Relaxed structures: amorphous Ge63Pb37 oxide

A learned potential made each cell by melting and quenching, and DFT then relaxed it at 0 K.

A cell of the glass, with its volume free (Ge24O62Pb14), relaxed in r2SCAN+rVV10:
100
Lattice="11.683 0 0 0 11.683 0 0 0 11.683" pbc="T T T"
O 3.201 0.08 0.035
Ge 4.799 10.942 0.042
O 0.485 11.225 0.018
O 6.129 0.527 0.093
O 10.412 1.589 0.351
Ge 9.299 2.974 0.412
Ge 4.172 4.347 0.361
Ge 3.193 8.28 0.784
Ge 6.304 2.084 0.953
Pb 6.517 6.93 1.03
Ge 1.904 11.183 1.076
O 10.065 4.255 1.336
O 8.043 2.292 1.449
O 5.023 3.271 1.482
O 2.827 4.718 1.483
O 2.085 9.484 1.499
O 10.188 9.657 1.747
O 4.89 10.5 1.795
O 3.905 7.361 2.103
O 9.959 6.932 2.178
O 7.789 10.915 2.167
O 1.714 0.399 2.537
O 7.591 5.288 2.539
Ge 9.316 5.332 2.527
Pb 9.792 0.163 2.589
O 5.796 1.303 2.62
Ge 6.175 11.254 2.715
Ge 3.117 5.89 2.798
Ge 10.025 8.504 3.049
Pb 3.246 2.071 3.106
O 1.604 6.398 3.418
O 4.309 5.271 3.934
O 8.477 8.568 3.939
O 11.41 2.251 3.961
Pb 6.307 3.917 4.061
O 10.008 4.909 4.132
O 11.347 8.644 4.154
O 6.105 10.316 4.233
Pb 1.842 10.492 4.533
O 3.713 0.506 4.766
O 8.659 2.503 4.756
Ge 10.214 3.299 4.769
Ge 7.709 9.882 4.796
O 8.743 11.356 4.853
O 6.443 1.247 5.229
Pb 0.478 6.835 5.194
O 2.018 3.043 5.355
Ge 0.603 1.991 5.546
Ge 8.109 1.112 5.76
Pb 4.621 6.757 5.849
O 0.867 0.359 5.93
Ge 4.851 1.078 5.946
O 6.639 5.258 5.927
O 1.886 8.48 6.046
O 4.586 2.847 6.213
O 11.06 3.102 6.334
O 7.373 9.387 6.441
Ge 3.068 3.598 6.691
O 3.107 5.304 6.863
O 8.385 1.107 7.414
O 10.002 10.084 7.401
O 4.941 0.252 7.462
Ge 6.727 5.277 7.667
Ge 1.783 8.691 7.77
Ge 8.423 9.453 7.853
O 5.573 6.527 8.035
O 2.42 2.733 8.131
O 0.95 10.194 8.268
Pb 11.192 5.567 8.428
O 8.521 7.787 8.353
O 3.36 9.137 8.407
O 6.38 3.792 8.624
O 1.051 7.34 8.59
O 8.268 5.366 8.656
Ge 10.994 10.442 8.804
Pb 3.117 11.535 8.843
Pb 6.696 0.93 9.015
O 7.617 10.388 9.086
O 10.856 0.452 9.344
Pb 5.565 8.771 9.266
Pb 3.086 6.347 9.533
Ge 2.039 3.295 9.777
O 1.224 4.817 9.752
Ge 8.554 6.859 9.914
O 5.02 10.943 9.94
Ge 7.417 4.115 10.078
O 10.483 9.452 10.14
O 10.252 6.485 10.246
O 9.007 3.304 10.4
O 1.193 2.044 10.634
O 3.555 3.471 10.631
Ge 11.556 0.955 10.861
O 7.587 5.661 10.989
O 7.903 8.136 11.041
O 6.408 3.084 11.11
Pb 8.614 10.234 11.35
O 2.166 7.403 11.373
O 4.871 5.826 11.501
O 4.482 9.038 11.504
Pb 11.498 7.897 11.644

A cell of the glass, with its volume free (Ge24O62Pb14), relaxed in r2SCAN+rVV10:
100
Lattice="11.7814 0 0 0 11.7814 0 0 0 11.7814" pbc="T T T"
O 3.679 3.3 0.005
O 6.528 4.011 0.023
O 4.323 8.282 0.171
O 11.674 8.472 0.22
Ge 8.427 7.696 0.322
O 6.149 1.019 0.445
O 8.766 2.48 0.434
O 10.614 4.887 0.398
O 0.06 11.296 0.357
O 0.156 2.262 0.812
Ge 5.001 4.06 0.819
Pb 2.2 10.256 0.768
O 6.222 10.124 0.985
O 6.865 7.374 1.084
O 4.383 5.717 1.203
Pb 0.955 4.59 1.403
Ge 5.599 8.524 1.389
Pb 8.385 4.528 1.467
O 9.498 7.613 1.715
Ge 6.003 11.704 1.825
Pb 10.083 1.222 1.891
Ge 11.195 8.073 1.908
O 5.226 3.507 2.509
O 0.528 6.941 2.53
O 4.461 11.724 2.546
O 7.44 0.223 2.829
O 11.064 9.613 2.781
O 9.423 3.14 3.039
O 4.942 8.537 2.998
O 1.944 10.671 3.131
O 2.71 4.823 3.47
O 0.112 4.383 3.606
Ge 4.381 4.481 3.7
Ge 0.375 10.496 3.848
O 5.461 5.871 3.987
O 11.506 0.333 4.135
Ge 10.375 3.864 4.31
Ge 4.856 7.467 4.437
Pb 1.61 2.667 4.533
Pb 3.832 10.735 4.461
Ge 7.697 0.21 4.569
Pb 1.316 6.35 4.774
O 9.031 1.231 5.05
O 3.285 7.551 5.101
O 7.919 10.334 5.114
O 4.578 3.546 5.217
O 9.536 5.03 5.302
O 11.096 2.669 5.403
O 0.568 9.698 5.389
O 6.349 0.867 5.472
O 6.088 8.118 5.497
Pb 7.258 4.49 5.619
O 3.136 0.789 5.679
Ge 10.72 0.913 5.662
O 2.014 4.27 6.184
O 10.217 11.098 6.425
Ge 3.641 3.978 6.672
Ge 8.506 10.273 6.791
O 0.318 1.122 6.876
Ge 11.314 9.536 6.852
O 9.647 8.873 7.049
Ge 6.61 7.766 7.138
Ge 6.757 1.165 7.221
O 7.625 6.341 7.154
Ge 3.661 0.974 7.3
O 7.125 2.862 7.3
O 0.314 8.011 7.323
O 4.74 5.143 7.43
Pb 10.134 6.278 7.361
O 7.26 9.297 7.731
O 7.989 11.756 7.74
O 3.696 2.665 7.843
O 5.25 0.437 7.875
Pb 2.349 8.82 7.852
Ge 0.79 0.351 8.342
O 5.244 7.721 8.264
O 0.21 10.468 8.284
O 2.553 0.236 8.478
O 2.523 6.684 8.493
Ge 4.188 6.351 8.594
O 9.607 4.63 9.218
Pb 7.165 4.246 9.355
O 0.201 1.109 9.825
O 6.953 2.015 9.807
O 11.408 6.621 9.954
O 1.695 8.943 10.083
Pb 6.859 10.356 10.086
O 4.61 5.901 10.253
Pb 10.453 10.382 10.549
Pb 4.251 1.593 10.554
Ge 10.178 5.483 10.617
Ge 0.869 7.597 10.742
O 8.626 6.308 11.044
O 8.465 11.729 11.013
O 8.486 9.075 11.071
Ge 7.671 1.503 11.293
Ge 0.774 1.039 11.539
O 2.467 0.586 11.635
O 2.025 6.526 11.582
Ge 3.782 6.619 11.627

A cell of the glass, with its volume free (Ge24O62Pb14), relaxed in r2SCAN+rVV10:
100
Lattice="11.6933 0 0 0 11.6933 0 0 0 11.6933" pbc="T T T"
Ge 6.223 10.185 0.03
O 0.854 1.385 0.105
O 7.815 1.488 0.188
O 10.226 11.503 0.225
Ge 8.699 8.176 0.426
O 7.83 9.69 0.63
Ge 0.163 2.881 0.655
O 10.156 2.597 0.813
Ge 0.362 5.804 0.79
O 4.685 5.893 0.925
Ge 0.076 0.022 1.023
O 1.326 10.53 1.012
O 10.407 5.707 1.22
Ge 3.096 11.059 1.151
O 5.782 11.424 1.175
Pb 3.336 7.835 1.414
O 2.999 1.022 1.849
O 1.567 5.752 2.108
O 5.643 2.291 2.248
O 8.742 7.783 2.155
O 3.646 9.903 2.309
O 0.614 3.122 2.447
Pb 7.484 0.629 2.548
O 11.419 0.494 2.694
Pb 5.534 5.028 2.729
O 3.438 3.674 2.821
Ge 4.072 1.931 2.905
Ge 1.842 4.318 3.08
Pb 9.297 5.475 3.195
O 4.092 6.785 3.256
Ge 8.493 8.919 3.491
Ge 11.406 1.95 3.715
O 10.103 9.62 3.739
O 7.354 10.19 3.918
O 9.888 2.715 4.002
O 10.909 6.473 4.196
O 3.872 1.422 4.531
O 8.179 7.536 4.577
Pb 2.049 11.39 4.552
O 1.352 4.617 4.711
O 0.855 1.674 4.946
Ge 3.561 7.154 4.863
O 1.806 7.501 4.858
O 7.127 1.064 5.063
Ge 0.61 6.185 5.119
O 4.544 8.49 5.378
Ge 10.353 10.175 5.407
O 3.814 5.646 5.706
O 5.404 11.023 5.811
Ge 7.269 10.987 5.787
O 9.115 11.342 5.785
O 0.226 10.671 5.87
Pb 8.866 2.169 6.05
O 7.308 3.918 6.193
Pb 5.29 1.881 6.304
Ge 8.488 7.989 6.263
O 10.099 8.716 6.422
O 7.358 9.279 6.611
Ge 4.431 9.766 6.558
O 2.829 10.442 6.74
O 0.376 6.279 6.852
O 8.627 6.48 7.104
O 5.953 6.343 7.178
Pb 1.053 8.835 7.194
Ge 7.35 5.232 7.307
Ge 4.241 5.948 7.419
O 7.165 0.105 7.532
O 3.376 7.431 7.76
O 3.971 4.31 8.033
Pb 11.444 1.918 8.234
O 10.839 4.031 8.181
O 5.063 9.683 8.265
Ge 0.048 5.468 8.392
O 4.68 0.77 8.682
Ge 5.948 11.243 8.652
O 7.379 5.048 9.026
O 1.946 2.458 9.092
O 1.651 5.359 9.139
Pb 2.599 0.168 9.283
Ge 2.75 3.979 9.287
O 10.852 6.623 9.41
Pb 6.826 7.571 9.417
O 0.741 9.122 9.539
O 9.853 1.847 9.791
O 4.894 6.364 9.832
Pb 3.437 8.315 9.882
O 6.694 11.024 10.209
Ge 11.5 7.969 10.394
O 3.671 3.992 10.79
Pb 8.614 4.593 10.808
Ge 5.029 5.125 11.088
O 3.633 11.137 11.183
O 7.933 6.837 11.324
O 5.399 8.711 11.31
Ge 9.442 1.329 11.371
O 10.201 8.636 11.352
Pb 5.612 1.774 11.454
O 6.419 4.136 11.477
O 0.744 4.302 11.561
O 0.916 7.177 11.565

A cell of the glass, with its volume free (Ge24O62Pb14), relaxed in r2SCAN+rVV10:
100
Lattice="11.7319 0 0 0 11.7319 0 0 0 11.7319" pbc="T T T"
O 10.519 8.858 0.173
Ge 8.516 4.622 0.474
Ge 2.888 5.681 0.468
O 5.598 7.969 0.547
O 4.733 5.391 0.561
O 9.769 5.872 0.64
O 9.415 3.136 1.117
O 2.243 4.208 1.16
Ge 7.166 11.026 1.245
O 8.258 0.674 1.327
Pb 5.428 3.454 1.585
O 7.193 4.663 1.581
Pb 1.287 8.329 1.611
O 3.472 9.418 1.56
O 8.066 9.564 1.63
Ge 9.766 9.218 1.721
Pb 3.827 11.591 1.75
Ge 4.473 8.032 1.932
O 3.194 6.775 2.13
Ge 10.414 6.198 2.235
Ge 8.954 1.974 2.311
O 10.708 10.554 2.306
O 0.41 6.262 2.363
O 5.855 10.97 2.365
O 9.853 7.814 2.768
O 10.39 1.48 3.164
O 9.717 4.951 3.254
O 5.404 7.913 3.412
O 7.749 2.427 3.529
O 4.813 4.257 3.631
Ge 10.942 11.628 3.684
O 0.963 0.117 3.776
O 4.671 1.385 3.876
O 3.514 10.915 3.924
Pb 1.399 5.065 4.096
O 1.255 8.992 4.055
Pb 7.026 9.254 4.436
Ge 1.892 10.531 4.504
Ge 4.667 2.909 4.734
O 6.72 0.119 4.977
Ge 9.816 5.099 5.001
Pb 4.823 6.373 4.981
Ge 4.901 11.577 4.983
Ge 7.385 1.737 5.101
O 10.258 11 5.135
O 11.283 6.014 5.233
O 9.854 3.458 5.592
O 8.297 5.765 5.554
O 5.199 9.923 5.631
O 3.223 3.241 5.654
O 2.163 6.67 5.708
O 6.122 2.821 5.769
Pb 0.085 8.183 5.913
O 6.627 7.718 6.23
O 1.862 10.601 6.266
O 4.211 0.623 6.444
O 8.414 1.562 6.51
Ge 8.063 6.935 6.848
O 1.229 3.9 7.125
O 9.494 7.865 7.204
Ge 2.632 2.857 7.274
Ge 9.455 3.123 7.297
Ge 2.857 11.601 7.341
Pb 9.787 11.551 7.283
Ge 2.316 6.577 7.464
O 1.884 1.304 7.63
O 3.737 5.542 7.643
Pb 5.214 9.156 7.877
O 7.883 3.596 8.021
O 10.295 4.663 7.975
O 2.596 8.194 8.001
O 10.468 1.915 8.067
Pb 6.286 1.823 8.289
O 0.81 6.18 8.396
O 6.711 10.806 8.405
Ge 0.241 4.469 8.463
O 7.694 6.29 8.453
O 3.774 3.116 8.568
O 3.452 10.742 8.693
Ge 4.277 4.88 9.223
Pb 10.174 7.132 9.298
O 11.515 9.04 9.348
Ge 7.523 4.798 9.392
O 5.88 4.088 9.536
O 8.153 0.988 9.676
O 4.879 6.565 9.789
Ge 7.59 11.076 9.872
O 0.351 3.695 9.997
Pb 2.115 9.062 9.957
O 8.917 9.899 9.977
Pb 10.2 1.904 10.493
O 8.65 3.984 10.521
O 3.016 4.73 10.456
Ge 10.619 10.018 10.518
O 11.288 11.554 10.759
O 7.358 5.968 10.97
Pb 2.076 2.812 11.118
Ge 5.733 6.512 11.323
O 6.563 10.967 11.326
O 2.117 7.076 11.484

A cell of the glass, with its volume free (Ge24O62Pb14), relaxed in r2SCAN+rVV10:
100
Lattice="11.8111 0 0 0 11.8111 0 0 0 11.8111" pbc="T T T"
O 3.559 4.774 0.001
O 2.398 8.266 0.322
O 5.566 11.636 0.377
O 2.934 2.105 0.494
Ge 11.247 3.679 0.598
O 5.881 5.975 0.582
O 5.659 3.095 1.047
O 10.422 5.09 1.269
O 1.369 6.034 1.401
O 3.221 10.721 1.434
Pb 8.101 6.164 1.47
O 7.939 10.748 1.532
Ge 4.105 2.602 1.734
Ge 2.22 9.339 1.67
O 0.674 10.151 1.844
O 11.643 2.573 1.866
Ge 4.734 11.379 1.881
Pb 3.785 5.922 2.038
Pb 9.976 9.442 1.964
Pb 9.5 1.724 2.457
O 4.534 1.14 2.667
O 3.477 3.746 2.869
O 10.539 11.569 2.897
O 5.595 10.38 3.042
Pb 11.698 5.727 3.059
O 2.703 8.396 3.097
Ge 7.31 10.807 3.233
Ge 0.43 11.313 3.241
O 1.569 0.745 3.446
O 11.058 7.849 3.545
O 7.52 0.637 3.761
O 8.278 9.567 3.927
Pb 1.182 2.756 4.124
O 10.476 2.51 4.421
O 7.642 6.54 4.43
O 0.672 10.191 4.575
Pb 5.919 1.899 4.687
Ge 2.814 8.11 4.814
O 3.597 6.511 4.871
Ge 11.661 8.691 4.949
O 7.998 3.725 5.027
Ge 7.349 5.299 5.562
O 1.269 7.786 5.589
O 3.816 9.276 5.648
Ge 9.405 2.88 5.712
O 5.668 4.841 5.899
Pb 8.246 8.42 5.861
O 5.545 0.271 6.131
O 10.524 8.841 6.243
O 11.082 0.095 6.439
O 1.402 2.112 6.433
Ge 4.288 5.836 6.366
O 8.589 1.525 6.476
O 8.223 10.78 6.813
Ge 9.501 0.153 7.107
O 10.169 3.713 7.051
O 8.121 5.719 7.128
Ge 0.758 0.709 7.273
O 4.95 7.236 7.272
Ge 4.437 8.931 7.261
Ge 6.553 11.304 7.261
O 11.087 6.215 7.356
O 1.758 11.089 7.367
O 3.255 5.018 7.471
O 5.999 9.661 7.577
Ge 9.719 5.287 7.763
Pb 0.938 3.699 8.223
Pb 0.003 8.132 8.159
Pb 4.548 2.247 8.528
O 3.343 9.21 8.577
O 6.673 0.507 8.706
O 0.386 1.402 8.841
O 9.557 0.247 8.879
Ge 2.598 10.838 8.942
O 3.784 0.247 9.178
O 9.715 8.23 9.23
O 8.138 2.736 9.27
O 9.517 5.16 9.518
Ge 8.125 1.014 9.558
O 2.767 3.271 9.592
Pb 3.819 5.997 9.624
Pb 7.345 7.901 9.772
O 5.495 4.053 9.982
O 1.596 6.407 10.128
O 1.359 10.474 10.105
Ge 8.862 3.816 10.434
O 7.161 9.942 10.5
Pb 11.756 0.136 10.879
Ge 10.076 8.499 10.927
O 8.032 0.734 11.267
O 10.094 2.908 11.281
Ge 2.478 3.481 11.295
O 0.768 3.875 11.273
O 10.244 10.165 11.388
Ge 5.883 4.375 11.634
O 7.758 4.398 11.656
Ge 1.203 6.973 11.711
O 8.628 7.728 11.671
O 11.395 7.65 11.747
Ge 7.178 11.073 11.773

A cell of the glass, with its volume free (Ge24O62Pb14), relaxed in r2SCAN+rVV10:
100
Lattice="11.8424 0 0 0 11.8424 0 0 0 11.8424" pbc="T T T"
O 4.53 4.756 0
O 2.114 3.28 0.183
Ge 8.988 5.927 0.234
Ge 3.309 8.351 0.244
O 4.516 1.844 0.272
O 3.636 10.031 0.319
O 8.166 9.462 0.498
O 6.283 7.424 0.711
Ge 3.8 3.362 0.786
Ge 9.738 8.816 0.884
Pb 11.61 3.719 1.169
O 7.853 4.886 1.168
O 0.995 10.745 1.302
O 9.499 7.152 1.397
Pb 3.065 0.02 1.486
O 8.615 2.311 1.808
O 3.52 7.428 1.768
Pb 5.584 5.786 1.997
O 8.04 11.372 2.239
O 10.428 9.587 2.28
O 1.25 5.461 2.411
O 3.749 3.584 2.509
Ge 8.54 3.933 2.507
Ge 0.309 9.856 2.579
Ge 2.075 6.957 2.682
Pb 6.741 9.664 2.758
Ge 8.717 0.916 2.909
O 10.103 4.561 2.851
O 1.043 8.31 3.02
O 4.83 10.958 3.087
O 10.493 0.946 3.194
O 7.377 3.919 3.825
Pb 2.289 4.009 4.118
Pb 10.756 6.492 4.141
O 0.359 10.636 4.167
O 2.851 6.509 4.253
O 5.861 7.119 4.317
O 7.928 1.23 4.457
Ge 11.23 0.193 4.586
O 2.799 0.341 4.605
Ge 4.225 11.154 4.686
O 9.323 8.472 4.772
Ge 4.41 6.606 5.089
Ge 7.684 2.79 5.177
O 8.907 5.827 5.348
O 3.779 9.553 5.329
O 0.408 1.34 5.438
O 4.406 4.833 5.418
O 7.351 10.265 5.369
Ge 9.093 9.887 5.668
O 9.993 11.397 5.65
O 5.224 0.126 5.904
O 11.428 4.995 5.918
Ge 1.981 0.848 6.099
O 6.178 2.677 6.059
O 9.064 3.126 6.196
Pb 7.449 7.283 6.185
Ge 9.795 4.743 6.429
O 2.902 2.276 6.611
Ge 5.492 4.174 6.642
O 4.361 7.246 6.724
Ge 6.466 11.042 6.71
Ge 4.077 8.981 6.982
O 6.8 5.198 7.099
O 9.1 9.579 7.435
O 1.95 11.639 7.457
Pb 0.6 9.811 7.599
O 5.556 9.785 7.579
O 7.615 0.056 7.734
O 4.612 3.803 8.128
O 9.557 5.18 8.142
O 2.794 9.057 8.105
Ge 3.596 2.335 8.239
Ge 9.124 11.094 8.38
O 10.753 11.639 8.548
O 4.549 1.106 8.983
Pb 7.56 4.624 9.226
O 2.304 2.967 9.258
Pb 11.511 5.035 9.321
O 0.146 7.224 9.364
O 5.826 6.093 9.608
Pb 3.45 10.832 9.759
Pb 3.653 5.658 9.859
O 0.94 9.943 9.886
O 6.751 8.808 9.991
O 8.696 10.946 10.088
Ge 0.459 8.391 10.577
Pb 6.166 1.536 10.674
Ge 1.575 2.222 10.686
O 8.085 6.485 10.694
O 11.702 2.433 10.781
Ge 6.263 7.323 10.811
O 4.28 7.694 10.791
O 1.942 0.534 10.899
Ge 7.363 10.157 10.911
Pb 11.39 11.67 10.902
O 10.773 8.915 11.333
O 6.099 11.275 11.268
O 10.392 5.036 11.518
O 1.622 7.826 11.793
